Relaxed point defects in HgAs2Sn6 (Fd-3m)

Each is one defect in a periodic cell, named by the atoms that it adds and removes. Nearby atoms may have rearranged, and its site needn't be the most stable one. Unless it was free, the lattice is the bulk crystal's, which may come from another functional.

One As vacancy (As15Hg8Sn48, charge -2, atomic moments summing to 0.6 μB), relaxed in r2SCAN:
71
Lattice="-8.4895 -8.4895 0 8.4895 -8.4895 0 0 0 16.9789" pbc="T T T"
Hg 8.447 -8.528 -0.001
Hg 4.218 -12.743 0.087
As 0.754 -13.387 0.72
As -5.047 -7.826 0.738
Sn -1.838 -13.843 1.135
Sn -5.382 -10.437 1.145
Sn 1.203 -10.775 1.203
Sn -2.48 -7.294 1.279
Sn 5.231 -9.58 1.908
Sn -1.259 -3.179 1.942
Sn -3.084 -11.616 2.38
Sn -1.116 -9.557 2.398
Sn 6.62 -7.407 3.118
Sn 1.058 -1.967 3.136
Sn 3.196 -11.179 3.228
Sn -2.777 -5.271 3.334
As -7.758 -7.832 3.472
Hg 0.122 -12.763 4.186
Hg -4.244 -8.498 4.268
As -3.465 -12.042 4.979
As -0.721 -9.181 4.997
Sn 1.914 -9.536 5.219
Sn -1.122 -6.563 5.331
Sn 5.387 -6.167 5.363
Sn 2.411 -3.126 5.376
Sn -5.151 -5.238 5.71
Sn -7.201 -7.263 6.024
Sn 3.118 -7.368 6.618
Sn 1.122 -5.338 6.62
Sn 1.914 -11.619 7.216
Sn -1.026 -14.636 7.328
Sn -6.077 -9.552 7.35
Sn -3.157 -6.575 7.367
As -0.705 -12.027 7.745
As -3.468 -9.197 7.785
Hg -0.042 -8.514 8.375
Hg -4.224 -12.713 8.456
As 3.547 -7.794 9.215
As 0.757 -4.913 9.229
Sn 3.127 -10.415 9.526
Sn 6.151 -7.379 9.557
Sn -1.849 -5.363 9.595
Sn 1.116 -2.301 9.578
Sn -1.091 -11.633 10.352
Sn -3.104 -9.613 10.387
Sn -3.134 -3.153 10.844
Sn 7.353 -9.605 10.858
Sn -2.385 -13.849 11.573
Sn -5.379 -10.815 11.621
Sn 1.162 -10.401 11.604
Sn -1.849 -7.376 11.615
As 0.753 -7.797 12.012
As 3.491 -4.942 11.994
Hg 4.246 -8.489 12.703
Hg -0.03 -4.241 12.764
As 7.729 -9.172 13.467
As -3.479 -3.565 13.462
Sn -1.118 -15.045 13.835
Sn 2.412 -11.609 13.871
Sn -6.651 -9.613 13.87
Sn -3.116 -6.178 13.868
Sn 1.098 -7.396 14.632
Sn 3.092 -5.355 14.603
Sn 1.135 -13.828 15.107
Sn -5.377 -7.395 15.112
Sn 2.407 -9.59 15.88
Sn 5.365 -6.552 15.864
Sn 1.824 -3.152 15.879
Sn -1.156 -6.185 15.951
As 5.009 -9.159 16.253
As -0.78 -3.575 16.298

One interstitial Hg atom (As16Hg9Sn48, charge -2), relaxed in r2SCAN:
73
Lattice="-8.4895 -8.4895 0 8.4895 -8.4895 0 0 0 16.9789" pbc="T T T"
Hg 8.471 -8.506 0.013
Hg -4.205 -4.254 0.011
As 0.738 -13.454 0.73
As -4.966 -7.8 0.719
Sn -1.874 -13.865 1.144
Sn 1.136 -10.849 1.12
Sn -5.455 -10.386 1.178
Sn -2.362 -7.361 1.16
Sn -0.991 -3.213 1.837
Sn 5.463 -9.681 1.883
Sn -3.163 -11.648 2.348
Sn -1.136 -9.656 2.349
Hg 2.706 -5.676 2.873
Sn 3.17 -10.877 3.121
Sn 6.61 -7.377 3.153
Sn -2.39 -5.332 3.177
Sn 1.034 -1.703 3.221
As 0.75 -15.956 3.522
As 3.448 -13.497 3.533
Hg -4.252 -8.465 4.233
Hg 0.023 -12.703 4.253
As -3.377 -11.956 4.969
As -0.736 -9.402 4.956
Sn 1.884 -9.608 5.322
Sn -1.003 -6.705 5.281
Sn 5.315 -6.1 5.327
Sn 2.43 -3.162 5.276
Sn 1.135 -15.807 6.135
Sn -5.324 -5.343 6.15
Sn 3.053 -7.32 6.601
Sn 1.061 -5.273 6.683
Sn 1.857 -11.608 7.341
Sn -6.119 -9.625 7.314
Sn -3.026 -6.597 7.311
Sn -1.146 -14.618 7.35
As -0.748 -12.012 7.763
As -3.513 -9.185 7.766
Hg 0.048 -8.447 8.498
Hg 4.207 -4.224 8.47
As 3.49 -7.783 9.208
As 0.747 -4.943 9.362
Sn 3.119 -10.392 9.587
Sn 6.093 -7.372 9.592
Sn -1.853 -5.366 9.616
Sn 1.116 -2.326 9.6
Sn -1.128 -11.637 10.37
Sn -3.114 -9.597 10.361
Sn -3.123 -3.145 10.845
Sn 7.36 -9.592 10.858
Sn -2.414 -13.849 11.612
Sn -5.367 -10.809 11.62
Sn 1.126 -10.403 11.624
Sn -1.85 -7.384 11.616
As 0.762 -7.786 11.992
As 3.473 -4.938 12.002
Hg 4.262 -8.502 12.731
Hg -0.022 -4.228 12.756
As 7.731 -9.198 13.471
As -3.477 -3.557 13.453
Sn -1.126 -15.07 13.842
Sn -3.119 -6.172 13.848
Sn 2.41 -11.626 13.856
Sn -6.638 -9.603 13.856
Sn 1.136 -7.392 14.603
Sn 3.122 -5.351 14.611
Sn 1.124 -13.837 15.103
Sn -5.374 -7.384 15.106
Sn 2.408 -9.605 15.869
Sn 5.367 -6.585 15.876
Sn -1.105 -6.166 15.864
Sn 1.86 -3.135 15.856
As -0.738 -3.555 16.133
As 5.007 -9.194 16.26

One interstitial Hg atom (As16Hg9Sn48, charge -1, atomic moments summing to 0.6 μB), relaxed in r2SCAN:
73
Lattice="-8.4895 -8.4895 0 8.4895 -8.4895 0 0 0 16.9789" pbc="T T T"
Hg -0.011 -0.014 0.003
As 0.759 -13.428 0.713
As -4.999 -7.798 0.725
Sn -1.841 -13.861 1.149
Sn 1.144 -10.823 1.108
Sn -5.38 -10.407 1.116
Sn -2.393 -7.391 1.126
Sn 5.398 -9.615 1.871
Sn -1.098 -3.164 1.885
Sn -3.118 -11.633 2.358
Sn -1.114 -9.617 2.354
Hg 2.673 -5.727 2.869
Sn 3.151 -10.856 3.129
Sn -2.402 -5.372 3.13
Sn 6.638 -7.388 3.154
Sn 1.117 -1.856 3.154
As 0.773 -16.194 3.52
As 3.474 -13.487 3.517
Hg 0.025 -12.729 4.228
Hg -4.247 -8.469 4.226
As -3.426 -11.952 4.983
As -0.753 -9.244 4.959
Sn 1.864 -9.589 5.329
Sn -1.088 -6.61 5.337
Sn 5.336 -6.109 5.337
Sn 2.435 -3.109 5.355
Sn 1.129 -15.833 6.127
Sn 3.138 -13.824 6.135
Sn 3.107 -7.364 6.617
Sn 1.129 -5.318 6.616
Sn 1.835 -11.605 7.34
Sn -1.143 -14.639 7.363
Sn -6.093 -9.576 7.363
Sn -3.092 -6.573 7.37
As -0.764 -12.035 7.775
As -3.487 -9.178 7.768
Hg 0.026 -8.463 8.501
Hg 4.224 -4.236 8.491
As 3.482 -7.782 9.236
As 0.759 -4.926 9.239
Sn 3.125 -10.399 9.577
Sn 6.085 -7.382 9.601
Sn -1.836 -5.36 9.624
Sn 1.122 -2.313 9.598
Sn -1.13 -11.645 10.38
Sn -3.108 -9.596 10.372
Sn -3.121 -3.146 10.843
Sn 7.358 -9.592 10.858
Sn -2.42 -13.862 11.613
Sn -5.363 -10.813 11.626
Sn 1.132 -10.405 11.616
Sn -1.835 -7.385 11.623
As 0.773 -7.789 11.997
As 3.472 -4.944 12.009
Hg 4.265 -8.502 12.73
Hg -0.018 -4.225 12.755
As 7.726 -9.188 13.47
As -3.474 -3.548 13.453
Sn -3.121 -6.166 13.844
Sn -1.132 -15.063 13.851
Sn 2.419 -11.61 13.851
Sn -6.645 -9.596 13.851
Sn 1.136 -7.386 14.607
Sn 3.122 -5.346 14.618
Sn 1.131 -13.825 15.089
Sn -5.377 -7.381 15.098
Sn 1.849 -3.135 15.848
Sn 2.414 -9.591 15.857
Sn 5.363 -6.573 15.89
Sn -1.113 -6.172 15.873
As 5.016 -9.191 16.233
As -0.745 -3.562 16.24
Hg -4.222 -4.246 16.965

One interstitial Sn atom (As16Hg8Sn49, charge +2), loosely relaxed in r2SCAN:
73
Lattice="-8.4895 -8.4895 0 8.4895 -8.4895 0 0 0 16.9789" pbc="T T T"
As 0.573 -13.262 0.542
As -4.761 -7.973 0.563
Sn -1.964 -13.854 1.146
Sn 1.165 -10.722 1.144
Sn -5.343 -10.518 1.145
Sn -2.223 -7.364 1.158
Sn 5.397 -9.597 1.862
Sn -1.078 -3.128 1.857
Sn -6.314 -6.345 2.149
Sn -3.087 -11.623 2.457
Sn -1.082 -9.597 2.456
Sn 3.139 -10.705 3.169
Sn 6.547 -7.362 3.151
Sn -2.216 -5.355 3.162
Sn 1.181 -2.012 3.166
As -7.884 -7.951 3.737
As -4.748 -4.75 3.777
Hg -0.033 -12.667 4.362
Hg -4.079 -8.428 4.464
As -3.42 -12.022 5.062
As -0.736 -9.205 5.065
Sn 1.875 -9.577 5.439
Sn -1.066 -6.584 5.44
Sn 5.393 -6.155 5.432
Sn 2.463 -3.119 5.445
Sn 3.152 -13.821 6.327
Sn -7.299 -7.361 6.295
Sn 3.151 -7.373 6.682
Sn 1.181 -5.329 6.668
Sn 1.838 -11.593 7.439
Sn -6.016 -9.594 7.45
Sn -1.093 -14.648 7.46
Sn -3.062 -6.58 7.473
As -0.763 -12.031 7.819
As -3.405 -9.199 7.807
Hg -4.188 -12.73 8.517
Hg 0.017 -8.504 8.499
As 3.495 -7.788 9.287
As 0.839 -4.934 9.269
Sn 3.163 -10.404 9.642
Sn 6.102 -7.396 9.649
Sn 1.166 -2.323 9.638
Sn -1.761 -5.354 9.677
Sn -1.091 -11.642 10.434
Sn -3.059 -9.601 10.426
Sn -3.07 -3.148 10.86
Sn -1.096 -1.113 10.858
Sn -2.392 -13.851 11.621
Sn -5.317 -10.82 11.644
Sn -1.767 -7.396 11.64
Sn 1.163 -10.409 11.653
As 0.837 -7.792 12.005
As 3.498 -4.941 12.021
Hg 4.309 -8.521 12.792
Hg 0.013 -4.231 12.789
As 7.742 -9.211 13.478
As -3.413 -3.543 13.476
Sn -1.106 -15.087 13.823
Sn -6.627 -9.608 13.831
Sn -3.072 -6.158 13.825
Sn 2.469 -11.614 13.857
Sn 1.173 -7.38 14.61
Sn 3.15 -5.344 14.619
Sn 1.168 -13.85 14.978
Sn -5.346 -7.378 14.988
Sn 5.384 -6.601 15.85
Sn 1.875 -3.133 15.84
Sn 2.431 -9.595 15.854
Sn -1.07 -6.159 15.854
As 5.041 -9.218 16.231
As -0.736 -3.537 16.231
Hg -4.135 -4.204 16.929
Hg -0.059 -0.092 16.884

One interstitial Sn atom (As16Hg8Sn49, charge +4), relaxed in r2SCAN:
73
Lattice="-8.4895 -8.4895 0 8.4895 -8.4895 0 0 0 16.9789" pbc="T T T"
As 0.603 -13.242 0.564
As -4.816 -7.934 0.574
Sn -1.947 -13.846 1.136
Sn 1.164 -10.678 1.118
Sn -5.383 -10.495 1.123
Sn -2.262 -7.337 1.139
Sn 5.394 -9.581 1.869
Sn -1.109 -3.116 1.877
Sn 2.137 -14.832 2.144
Sn -3.104 -11.604 2.413
Sn -1.113 -9.586 2.414
Sn 6.539 -7.33 3.144
Sn -2.263 -5.362 3.145
Sn 3.112 -10.675 3.159
Sn 1.167 -2.005 3.171
As 3.676 -13.243 3.72
As -7.888 -7.933 3.717
Hg -0.077 -12.631 4.372
Hg -4.137 -8.54 4.388
As -3.44 -12.006 5.017
As -0.762 -9.185 5.019
Sn 1.847 -9.563 5.435
Sn -1.093 -6.57 5.423
Sn 5.366 -6.134 5.421
Sn 2.447 -3.109 5.455
Sn 3.128 -13.817 6.283
Sn -7.326 -7.351 6.279
Sn 1.149 -5.321 6.649
Sn 3.122 -7.356 6.66
Sn -1.126 -14.634 7.444
Sn 1.833 -11.586 7.43
Sn -6.048 -9.582 7.448
Sn -3.081 -6.562 7.452
As -0.771 -12.022 7.779
As -3.439 -9.175 7.773
Hg -4.238 -12.732 8.528
Hg 0.014 -8.481 8.502
As 0.809 -4.92 9.248
As 3.484 -7.781 9.259
Sn 3.156 -10.393 9.634
Sn 6.087 -7.394 9.643
Sn 1.126 -2.306 9.639
Sn -1.79 -5.339 9.663
Sn -1.121 -11.63 10.39
Sn -3.089 -9.587 10.389
Sn 7.367 -9.59 10.878
Sn -3.09 -3.143 10.87
Sn -2.42 -13.829 11.597
Sn -5.336 -10.794 11.63
Sn 1.126 -10.394 11.624
Sn -1.808 -7.389 11.621
As 0.795 -7.783 12.007
As 3.47 -4.919 12.017
Hg 0.034 -4.24 12.734
Hg 4.27 -8.482 12.759
As 7.719 -9.18 13.494
As -3.437 -3.533 13.481
Sn -1.129 -15.055 13.809
Sn 2.447 -11.591 13.828
Sn -6.649 -9.583 13.823
Sn -3.081 -6.143 13.824
Sn 1.153 -7.364 14.607
Sn 3.126 -5.327 14.616
Sn 1.15 -13.82 14.979
Sn -5.372 -7.349 14.988
Sn 2.435 -9.571 15.824
Sn 5.373 -6.57 15.838
Sn -1.084 -6.133 15.847
Sn 1.837 -3.112 15.816
As 5.044 -9.186 16.242
As -0.767 -3.517 16.252
Hg 8.416 -8.545 16.877
Hg -4.129 -4.144 16.902

One interstitial Sn atom (As16Hg8Sn49, charge -2), relaxed in r2SCAN:
73
Lattice="-8.4895 -8.4895 0 8.4895 -8.4895 0 0 0 16.9789" pbc="T T T"
Hg -4.246 -4.274 0.015
As 0.716 -13.463 0.721
As -5.009 -7.78 0.758
Sn -1.885 -13.881 1.136
Sn 1.137 -10.853 1.146
Sn -2.393 -7.415 1.147
Sn -5.439 -10.372 1.201
Sn 5.366 -9.597 1.778
Sn -1.157 -3.174 1.847
Sn -3.155 -11.632 2.364
Sn -1.121 -9.643 2.379
Sn 3.193 -10.863 3.125
Sn 6.572 -7.418 3.197
Sn -2.395 -5.398 3.152
Sn 0.971 -1.904 3.252
As 0.783 -16.162 3.48
As -5.005 -5.009 3.555
Hg -0.043 -12.702 4.244
Hg -4.208 -8.504 4.256
As -3.479 -11.815 4.992
As -0.715 -9.278 4.991
Sn 1.914 -9.579 5.314
Sn 7.408 -9.407 5.288
Sn 5.356 -5.975 5.34
Sn -1.097 -6.646 5.367
Sn 2.377 -3.095 5.408
Sn -5.35 -5.378 6.149
Sn 1.057 -15.872 6.173
Sn 3.175 -7.358 6.593
Sn 1.129 -5.365 6.63
Sn 1.869 -11.601 7.325
Sn -1.125 -14.513 7.381
Sn -6.101 -9.562 7.42
Sn -3.101 -6.627 7.394
As -0.744 -11.86 7.783
As -3.462 -9.232 7.803
Hg 0.012 -8.482 8.476
Hg 4.221 -4.23 8.484
As 3.5 -7.789 9.217
As 0.764 -5.012 9.256
Sn 3.135 -10.401 9.578
Sn 6.116 -7.401 9.565
Sn -1.835 -5.408 9.642
Sn 1.069 -2.367 9.581
Sn -1.129 -11.637 10.399
Sn -3.141 -9.625 10.41
Sn 7.356 -9.609 10.888
Sn -3.12 -3.165 10.856
Sn -2.418 -13.885 11.589
Sn -5.421 -10.835 11.619
Sn 1.13 -10.401 11.614
Sn -1.865 -7.416 11.654
As 0.747 -7.791 12.012
As 3.47 -4.955 12.019
Hg 4.213 -8.447 12.696
Hg -0.037 -4.235 12.791
As 7.712 -9.219 13.518
As -3.519 -3.571 13.464
Sn -1.141 -15.089 13.834
Sn 2.366 -11.637 13.856
Sn -6.658 -9.618 13.872
Sn -3.152 -6.187 13.867
Sn 1.115 -7.387 14.621
Sn 3.116 -5.351 14.628
Sn 1.103 -13.86 15.093
Sn -5.398 -7.4 15.125
Sn 2.35 -9.621 15.858
Sn 5.352 -6.624 15.864
Sn -1.136 -6.187 15.881
Sn 1.853 -3.134 15.901
As 4.959 -9.248 16.116
As -0.76 -3.574 16.191
Hg -0.016 -0.042 16.963

One interstitial Sn atom (As16Hg8Sn49, charge -4), loosely relaxed in r2SCAN:
73
Lattice="-8.4895 -8.4895 0 8.4895 -8.4895 0 0 0 16.9789" pbc="T T T"
Hg -4.25 -4.272 0.076
As 0.751 -13.4 0.711
As -4.935 -7.732 0.74
Sn -1.85 -13.827 1.125
Sn 1.155 -10.789 1.129
Sn -5.396 -10.333 1.107
Sn -2.354 -7.203 1.31
Sn 5.407 -9.557 1.901
Sn -1.111 -3.129 1.877
Sn -3.149 -11.595 2.305
Sn -1.122 -9.605 2.345
Sn 1.089 -1.795 3.121
Sn 3.183 -10.831 3.158
Sn 6.653 -7.316 3.181
As 3.414 -13.459 3.441
As 0.789 -16.133 3.533
Sn -2.382 -5.162 3.475
Hg 0.072 -12.829 4.275
Hg -4.175 -8.449 4.293
As -3.54 -11.949 4.914
As -0.663 -9.824 4.949
Sn -1.104 -7.044 5.335
Sn 2.309 -3.125 5.304
Sn 1.958 -9.601 5.402
Sn 5.32 -6.077 5.385
Sn 1.318 -15.651 6.116
Sn -4.988 -5.155 6.132
Sn -2.119 -3.764 6.359
Sn 2.933 -7.164 6.606
Sn 0.751 -5.156 6.59
Sn -1.067 -14.569 7.341
Sn -6.197 -9.598 7.32
Sn 1.943 -11.615 7.421
Sn -3.132 -7.043 7.384
As -0.698 -11.951 7.81
As -3.572 -9.818 7.774
Hg -0.051 -8.426 8.441
Hg 4.182 -4.335 8.449
As 3.461 -7.642 9.191
Sn -1.857 -5.156 9.241
As 0.837 -4.966 9.283
Sn 6.085 -7.313 9.545
Sn 3.162 -10.282 9.604
Sn 1.071 -2.338 9.566
Sn -1.092 -11.592 10.417
Sn -3.118 -9.6 10.379
Sn 7.333 -9.555 10.82
Sn -3.129 -3.127 10.848
Sn -1.886 -7.197 11.412
Sn -2.388 -13.823 11.6
Sn -5.393 -10.787 11.597
Sn 1.156 -10.332 11.616
As 0.693 -7.731 11.984
As 3.5 -4.909 12.014
Hg 0.007 -4.272 12.649
Hg 4.293 -8.49 12.757
As 7.741 -9.151 13.45
As -3.481 -3.494 13.486
Sn -1.114 -15.031 13.84
Sn -6.629 -9.54 13.833
Sn -3.097 -6.123 13.795
Sn 2.409 -11.557 13.87
Sn 1.085 -7.336 14.599
Sn 3.098 -5.31 14.612
Sn 1.15 -13.8 15.091
Sn -5.326 -7.336 15.103
Sn 1.838 -3.068 15.833
Sn 2.385 -9.541 15.871
Sn 5.362 -6.541 15.864
Sn -1.143 -6.122 15.908
As 4.995 -9.151 16.25
As -0.761 -3.493 16.216
Hg 8.45 -8.487 16.959

One interstitial Sn atom (As16Hg8Sn49, charge +3, atomic moments summing to 0.6 μB), relaxed in r2SCAN:
73
Lattice="-8.4895 -8.4895 0 8.4895 -8.4895 0 0 0 16.9789" pbc="T T T"
As 0.578 -13.237 0.546
As -4.799 -7.94 0.563
Sn -1.962 -13.842 1.138
Sn 1.16 -10.686 1.125
Sn -5.375 -10.492 1.128
Sn -2.253 -7.341 1.141
Sn 5.384 -9.581 1.86
Sn -1.106 -3.114 1.861
Sn 2.138 -14.825 2.145
Sn -3.106 -11.604 2.426
Sn -1.106 -9.582 2.424
Sn 6.53 -7.338 3.144
Sn -2.248 -5.355 3.146
Sn 3.118 -10.687 3.159
Sn 1.162 -2.002 3.162
As 3.701 -13.237 3.739
As -7.904 -7.94 3.725
Hg -0.072 -12.637 4.366
Hg -4.134 -8.55 4.388
As -3.445 -12.005 5.03
As -0.756 -9.189 5.031
Sn 1.854 -9.566 5.432
Sn -1.087 -6.572 5.424
Sn 5.367 -6.135 5.421
Sn 2.439 -3.109 5.446
Sn 3.13 -13.823 6.291
Sn -7.33 -7.352 6.28
Sn 3.125 -7.356 6.667
Sn 1.151 -5.32 6.655
Sn -1.122 -14.629 7.445
Sn 1.833 -11.588 7.427
Sn -6.049 -9.583 7.445
Sn -3.08 -6.57 7.452
As -0.772 -12.016 7.789
As -3.439 -9.184 7.782
Hg -4.235 -12.725 8.521
Hg 0.014 -8.482 8.505
As 3.478 -7.774 9.268
As 0.809 -4.922 9.254
Sn 3.148 -10.389 9.632
Sn 6.083 -7.384 9.641
Sn 1.13 -2.31 9.635
Sn -1.791 -5.339 9.66
Sn -1.119 -11.624 10.401
Sn -3.088 -9.584 10.399
Sn 7.367 -9.586 10.866
Sn -3.092 -3.137 10.861
Sn -2.417 -13.828 11.602
Sn -5.341 -10.798 11.63
Sn 1.132 -10.39 11.63
Sn -1.802 -7.381 11.623
As 0.802 -7.775 11.997
As 3.472 -4.921 12.012
Hg 0.029 -4.236 12.744
Hg 4.268 -8.482 12.759
As 7.719 -9.186 13.483
As -3.438 -3.526 13.473
Sn -1.129 -15.061 13.81
Sn 2.446 -11.591 13.835
Sn -6.649 -9.583 13.822
Sn -3.086 -6.138 13.82
Sn 1.153 -7.36 14.599
Sn 3.127 -5.323 14.611
Sn 1.149 -13.823 14.972
Sn -5.369 -7.35 14.986
Sn 2.426 -9.57 15.83
Sn 5.368 -6.573 15.839
Sn -1.086 -6.134 15.845
Sn 1.844 -3.11 15.821
As 5.036 -9.19 16.232
As -0.762 -3.516 16.236
Hg 8.413 -8.552 16.876
Hg -4.139 -4.15 16.902

One interstitial Sn atom (As16Hg8Sn49, charge -1, atomic moments summing to 0.5 μB), relaxed in r2SCAN:
73
Lattice="-8.4895 -8.4895 0 8.4895 -8.4895 0 0 0 16.9789" pbc="T T T"
Hg -4.236 -4.258 0.019
Hg -0.038 -0.04 0.004
As 0.731 -13.455 0.723
As -5.02 -7.778 0.751
Sn -1.873 -13.856 1.105
Sn 1.144 -10.846 1.138
Sn -2.403 -7.41 1.138
Sn -5.43 -10.372 1.186
Sn 5.385 -9.608 1.818
Sn -1.134 -3.192 1.831
Sn -3.141 -11.628 2.365
Sn -1.114 -9.632 2.367
Sn 3.18 -10.85 3.135
Sn -2.407 -5.391 3.14
Sn 6.571 -7.374 3.179
Sn 1.004 -1.929 3.25
As 0.775 -16.148 3.563
As 3.473 -13.477 3.558
Hg -0.037 -12.692 4.238
Hg -4.209 -8.538 4.253
As -3.433 -11.866 4.993
As -0.727 -9.261 4.976
Sn 7.43 -9.445 5.242
Sn 1.889 -9.585 5.326
Sn 5.338 -6.02 5.344
Sn -1.101 -6.632 5.354
Sn 2.419 -3.148 5.376
Sn 1.134 -15.81 6.196
Sn -5.308 -5.309 6.164
Sn 3.138 -7.36 6.598
Sn 1.112 -5.349 6.637
Sn 1.842 -11.591 7.35
Sn -1.151 -14.602 7.372
Sn -6.135 -9.605 7.371
Sn -3.089 -6.611 7.396
As -0.761 -11.976 7.781
As -3.512 -9.208 7.784
Hg 0.002 -8.511 8.485
Hg 4.215 -4.239 8.495
As 3.49 -7.787 9.215
As 0.769 -4.966 9.263
Sn 3.124 -10.4 9.593
Sn 6.094 -7.391 9.596
Sn -1.831 -5.386 9.642
Sn 1.095 -2.341 9.604
Sn -1.139 -11.643 10.389
Sn -3.138 -9.612 10.387
Sn 7.347 -9.608 10.869
Sn -3.128 -3.164 10.858
Sn -2.428 -13.868 11.607
Sn -5.396 -10.824 11.638
Sn 1.119 -10.409 11.622
Sn -1.86 -7.408 11.641
As 0.75 -7.798 12.01
As 3.461 -4.948 12.02
Hg 4.219 -8.483 12.716
Hg -0.038 -4.239 12.786
As 7.706 -9.207 13.485
As -3.507 -3.572 13.466
Sn -1.14 -15.08 13.838
Sn 2.378 -11.639 13.858
Sn -6.664 -9.611 13.872
Sn -3.151 -6.189 13.857
Sn 1.113 -7.393 14.62
Sn 3.104 -5.349 14.63
Sn 1.106 -13.854 15.096
Sn -5.398 -7.397 15.119
Sn 2.369 -9.619 15.858
Sn 5.348 -6.616 15.861
Sn -1.139 -6.19 15.875
Sn 1.837 -3.133 15.896
As 4.976 -9.234 16.166
As -0.775 -3.577 16.174

One interstitial Sn atom (As16Hg8Sn49, charge -3, atomic moments summing to 0.5 μB), loosely relaxed in r2SCAN:
73
Lattice="-8.4895 -8.4895 0 8.4895 -8.4895 0 0 0 16.9789" pbc="T T T"
Hg -4.25 -4.26 0.075
As 0.758 -13.389 0.716
As -4.947 -7.751 0.73
Sn -1.843 -13.815 1.122
Sn 1.149 -10.778 1.122
Sn -5.391 -10.354 1.096
Sn -2.371 -7.209 1.297
Sn 5.413 -9.56 1.902
Sn -1.111 -3.135 1.855
Sn -3.145 -11.601 2.319
Sn -1.13 -9.593 2.334
Sn 1.095 -1.833 3.111
Sn 3.17 -10.803 3.155
Sn 6.659 -7.319 3.163
Sn -2.385 -5.153 3.445
As 0.785 -16.184 3.532
As 3.416 -13.425 3.452
Hg 0.066 -12.792 4.263
Hg -4.211 -8.457 4.275
As -3.52 -11.981 4.928
As -0.674 -9.706 4.95
Sn -1.125 -6.991 5.344
Sn 2.333 -3.141 5.296
Sn 1.955 -9.608 5.421
Sn 5.329 -6.105 5.376
Sn 1.294 -15.677 6.113
Sn -5.027 -5.165 6.14
Sn -2.119 -3.772 6.358
Sn 2.959 -7.189 6.61
Sn 0.79 -5.167 6.584
Sn -1.076 -14.594 7.349
Sn -6.194 -9.607 7.303
Sn 1.919 -11.63 7.43
Sn -3.114 -6.992 7.377
As -0.718 -11.98 7.796
As -3.565 -9.705 7.776
Hg -0.022 -8.453 8.455
Hg 4.184 -4.301 8.46
As 3.466 -7.693 9.192
Sn -1.855 -5.151 9.273
As 0.835 -4.933 9.273
Sn 3.157 -10.321 9.613
Sn 6.081 -7.32 9.561
Sn 1.082 -2.311 9.57
Sn -1.094 -11.6 10.405
Sn -3.109 -9.591 10.393
Sn 7.329 -9.559 10.822
Sn -3.126 -3.134 10.867
Sn -1.867 -7.206 11.426
Sn -2.396 -13.814 11.601
Sn -5.388 -10.776 11.605
Sn 1.153 -10.353 11.628
As 0.708 -7.75 11.995
As 3.491 -4.898 12.008
Hg 0.009 -4.261 12.648
Hg 4.279 -8.468 12.762
As 7.736 -9.143 13.439
As -3.47 -3.514 13.5
Sn -1.115 -15.023 13.838
Sn -6.637 -9.545 13.837
Sn -3.097 -6.143 13.795
Sn 2.419 -11.57 13.874
Sn 1.097 -7.341 14.604
Sn 3.102 -5.308 14.607
Sn 1.148 -13.798 15.095
Sn -5.336 -7.342 15.099
Sn 1.83 -3.081 15.828
Sn 2.395 -9.546 15.866
Sn 5.364 -6.535 15.866
Sn -1.144 -6.143 15.906
As -0.771 -3.514 16.2
As 5 -9.145 16.263
Hg 8.462 -8.464 16.947

One interstitial As atom (As17Hg8Sn48, charge +1), loosely relaxed in r2SCAN:
73
Lattice="-8.4895 -8.4895 0 8.4895 -8.4895 0 0 0 16.9789" pbc="T T T"
As 0.558 -13.31 0.572
As -4.79 -7.904 0.583
Sn 1.136 -10.747 1.147
Sn -5.358 -10.471 1.139
Sn -2.233 -7.347 1.142
Sn -1.99 -13.899 1.17
As -5.996 -6.032 1.807
Sn 5.39 -9.6 1.866
Sn -1.074 -3.104 1.877
Sn -3.138 -11.648 2.447
Sn -1.127 -9.617 2.439
Sn -2.235 -5.351 3.146
Sn 3.133 -10.733 3.153
Sn 6.611 -7.403 3.198
Sn 1.158 -1.875 3.167
As -7.724 -7.734 3.524
As -4.785 -4.805 3.746
Hg -0.018 -12.692 4.308
Hg -4.177 -8.556 4.328
As -0.736 -9.198 5.046
As -3.463 -11.998 5.069
Sn 1.879 -9.575 5.423
Sn -1.096 -6.585 5.424
Sn 5.37 -6.13 5.417
Sn 2.423 -3.097 5.421
Sn -7.385 -7.405 6.169
Sn 3.085 -13.87 6.291
Sn 1.145 -5.316 6.641
Sn 3.132 -7.349 6.671
Sn -1.106 -14.621 7.425
Sn 1.842 -11.599 7.424
Sn -6.066 -9.579 7.427
Sn -3.107 -6.586 7.441
As -0.766 -12.004 7.794
As -3.453 -9.2 7.791
Hg -0.001 -8.476 8.476
Hg 4.201 -4.298 8.598
As 0.776 -4.93 9.244
As 3.492 -7.761 9.28
Sn 3.137 -10.377 9.631
Sn 6.106 -7.372 9.627
Sn -1.824 -5.334 9.639
Sn 1.125 -2.316 9.621
Sn -1.119 -11.609 10.404
Sn -3.103 -9.579 10.409
Sn 7.367 -9.587 10.858
Sn -3.108 -3.127 10.862
Sn -2.383 -13.833 11.613
Sn -5.353 -10.809 11.627
Sn 1.132 -10.388 11.639
Sn -1.825 -7.361 11.625
As 0.776 -7.773 11.998
As 3.506 -4.93 11.979
Hg 4.241 -8.458 12.757
Hg 0.009 -4.199 12.76
As 7.739 -9.202 13.474
As -3.467 -3.509 13.479
Sn -3.103 -6.121 13.833
Sn -1.158 -15.087 13.85
Sn 2.417 -11.593 13.864
Sn -6.631 -9.609 13.851
Sn 1.151 -7.34 14.597
Sn 3.152 -5.327 14.589
Sn 1.124 -13.842 14.993
Sn -5.376 -7.349 15.003
Sn -1.087 -6.107 15.845
Sn 2.38 -9.575 15.859
Sn 5.329 -6.637 15.875
Sn 1.859 -3.141 15.861
As 4.998 -9.279 16.227
As -0.762 -3.492 16.25
Hg -0.071 -0.078 16.926
Hg 4.264 -12.514 16.951
